Relaxed crystal structures

Na2ZrN2 (P-3m1), relaxed in vdW-DF-cx:
{"group": "P-3m1", "cell": {"a": 3.331, "c": 8.907}, "sites": [["Na", "2d", "1/3", "2/3", 0.2914], ["Zr", "1a", 0, 0, 0], ["N", "2d", "1/3", "2/3", 0.8714]]}

Zr2NTe2 (P-3m1), relaxed in vdW-DF-cx:
{"group": "P-3m1", "cell": {"a": 3.465, "c": 10}, "sites": [["N", "1a", 0, 0, 0], ["Zr", "2d", "1/3", "2/3", 0.1157], ["Te", "2d", "2/3", "1/3", 0.3302]]}

Ba2LaN2 (P-3m1), relaxed in vdW-DF-cx:
{"group": "P-3m1", "cell": {"a": 3.797, "c": 10.545}, "sites": [["Ba", "2d", "1/3", "2/3", 0.2847], ["La", "1a", 0, 0, 0], ["N", "2d", "1/3", "2/3", 0.8589]]}

Ba2ThN2 (P-3m1), relaxed in vdW-DF-cx:
{"group": "P-3m1", "cell": {"a": 3.75, "c": 10.417}, "sites": [["Ba", "2d", "1/3", "2/3", 0.2907], ["Th", "1a", 0, 0, 0], ["N", "2d", "1/3", "2/3", 0.8753]]}

Sr2ZrN2 (P-3m1), relaxed in vdW-DF-cx:
{"group": "P-3m1", "cell": {"a": 3.422, "c": 9.463}, "sites": [["Sr", "2d", "1/3", "2/3", 0.2951], ["Zr", "1a", 0, 0, 0], ["N", "2d", "1/3", "2/3", 0.8719]]}

Ba2PaN2 (P-3m1), relaxed in vdW-DF-cx:
{"group": "P-3m1", "cell": {"a": 3.652, "c": 10.305}, "sites": [["Ba", "2d", "1/3", "2/3", 0.2915], ["Pa", "1a", 0, 0, 0], ["N", "2d", "1/3", "2/3", 0.8934]]}

Ba2ZrN2 (P-3m1), relaxed in vdW-DF-cx:
{"group": "P-3m1", "cell": {"a": 3.469, "c": 10.29}, "sites": [["Ba", "2d", "1/3", "2/3", 0.2812], ["Zr", "1a", 0, 0, 0], ["N", "2d", "1/3", "2/3", 0.8853]]}

Pa2NTe2 (P-3m1), relaxed in vdW-DF-cx:
{"group": "P-3m1", "cell": {"a": 3.777, "c": 9.993}, "sites": [["N", "1a", 0, 0, 0], ["Pa", "2d", "1/3", "2/3", 0.1269], ["Te", "2d", "2/3", "1/3", 0.336]]}

Sr2PaN2 (P-3m1), relaxed in vdW-DF-cx:
{"group": "P-3m1", "cell": {"a": 3.621, "c": 9.534}, "sites": [["Sr", "2d", "1/3", "2/3", 0.3027], ["Pa", "1a", 0, 0, 0], ["N", "2d", "1/3", "2/3", 0.8783]]}

Ca2PaN2 (P-3m1), relaxed in vdW-DF-cx:
{"group": "P-3m1", "cell": {"a": 3.507, "c": 8.993}, "sites": [["Ca", "2d", "1/3", "2/3", 0.3074], ["Pa", "1a", 0, 0, 0], ["N", "2d", "1/3", "2/3", 0.8547]]}
